Relaxed surfaces of CrO2 (P42/mnm)

Miller indices refer to the conventional cell with roughly a = 4.4 Å, c = 2.9 Å. A slab's termination, or an adsorbate's site, needn't be the most stable one. Unless it was free, the lattice is the bulk crystal's, which may come from another functional.

A (001) slab with O added as an adsorbate (12 Cr and 25 O atoms, net moment 22 μB), relaxed in RPBE with the first 18 atoms held:
37
Lattice="6.3443 0 0 0 6.3443 0 0 0 21.6375" pbc="T T F"
O 0.012 3.793 4.731
O 3.172 5.699 4.731
O 0 1.125 5.785
O 3.185 2.023 5.785
Cr 3.174 0.325 5.981
Cr 0.01 2.823 5.981
O 1.256 3.26 7.246
O 1.929 6.232 7.246
O 5.12 3.265 7.253
O 4.409 6.228 7.253
Cr 0.001 0.066 7.383
Cr 3.183 3.081 7.383
O 0.005 1.258 8.788
O 3.179 1.89 8.788
Cr 0.019 3.236 8.831
O 3.178 4.37 8.838
O 0.006 5.122 8.838
Cr 3.166 6.256 8.831
Cr 3.25 3.144 10.282
O 1.274 3.159 10.305
O 5.14 3.158 10.284
Cr 0.005 6.342 10.304
O 1.939 6.329 10.318
O 4.398 6.329 10.318
Cr 0.11 3.177 11.714
O 6.309 1.317 11.85
O 3.214 1.93 11.833
O 3.221 4.36 11.822
O 6.314 5.029 11.83
Cr 3.219 6.324 11.9
O 1.867 6.318 13.033
O 4.495 6.311 13.03
Cr 2.826 3.154 13.113
Cr 0.048 0.014 13.169
O 1.134 3.176 13.341
O 3.832 3.157 14.336
O 6.342 0.09 14.739

A (001) slab with OH added as an adsorbate (12 Cr, 1 H and 25 O atoms, net moment 23 μB), relaxed in RPBE with the first 18 atoms held:
38
Lattice="6.3443 0 0 0 6.3443 0 0 0 21.6375" pbc="T T F"
O 0.012 3.793 4.731
O 3.172 5.699 4.731
O 0 1.125 5.785
O 3.185 2.023 5.785
Cr 3.174 0.325 5.981
Cr 0.01 2.823 5.981
O 1.256 3.26 7.246
O 1.929 6.232 7.246
O 5.12 3.265 7.253
O 4.409 6.228 7.253
Cr 0.001 0.066 7.383
Cr 3.183 3.081 7.383
O 0.005 1.258 8.788
O 3.179 1.89 8.788
Cr 0.019 3.236 8.831
O 3.178 4.37 8.838
O 0.006 5.122 8.838
Cr 3.166 6.256 8.831
Cr 3.238 3.132 10.286
O 1.264 3.166 10.312
O 5.131 3.163 10.282
O 1.928 6.329 10.33
O 4.413 6.335 10.315
Cr 6.331 6.337 10.321
Cr 0.078 3.276 11.703
O 3.233 4.344 11.815
O 6.294 5.096 11.806
Cr 3.171 6.287 11.822
O 6.287 1.36 11.887
O 3.207 1.903 11.861
Cr 2.811 3.152 13.107
O 1.849 6.279 13.178
Cr 0.153 0.225 13.264
O 1.127 3.255 13.316
O 4.506 6.152 13.295
H 4.131 0.124 14.135
O 3.765 3.124 14.375
O 6.291 0.854 14.698

A (001) slab (12 Cr and 24 O atoms, net moment 24 μB), relaxed in RPBE with the first 18 atoms held:
36
Lattice="6.3443 0 0 0 6.3443 0 0 0 21.6375" pbc="T T F"
O 0.012 3.793 4.731
O 3.172 5.699 4.731
O 0 1.125 5.785
O 3.185 2.023 5.785
Cr 3.174 0.325 5.981
Cr 0.01 2.823 5.981
O 1.256 3.26 7.246
O 1.929 6.232 7.246
O 5.12 3.265 7.253
O 4.409 6.228 7.253
Cr 0.001 0.066 7.383
Cr 3.183 3.081 7.383
O 0.005 1.258 8.788
O 3.179 1.89 8.788
Cr 0.019 3.236 8.831
O 3.178 4.37 8.838
O 0.006 5.122 8.838
Cr 3.166 6.256 8.831
Cr 6.275 0 10.303
Cr 3.254 3.148 10.303
O 1.276 3.16 10.346
O 5.141 3.161 10.297
O 1.908 6.332 10.346
O 4.388 6.332 10.296
Cr 0.086 3.164 11.752
Cr 3.099 6.329 11.751
O 6.251 1.238 11.887
O 3.278 1.911 11.888
O 3.279 4.392 11.88
O 6.248 5.102 11.881
Cr 2.841 3.157 13.152
Cr 0.345 6.337 13.153
O 1.144 3.166 13.35
O 2.042 6.328 13.35
O 3.813 3.16 14.401
O 5.717 6.341 14.401
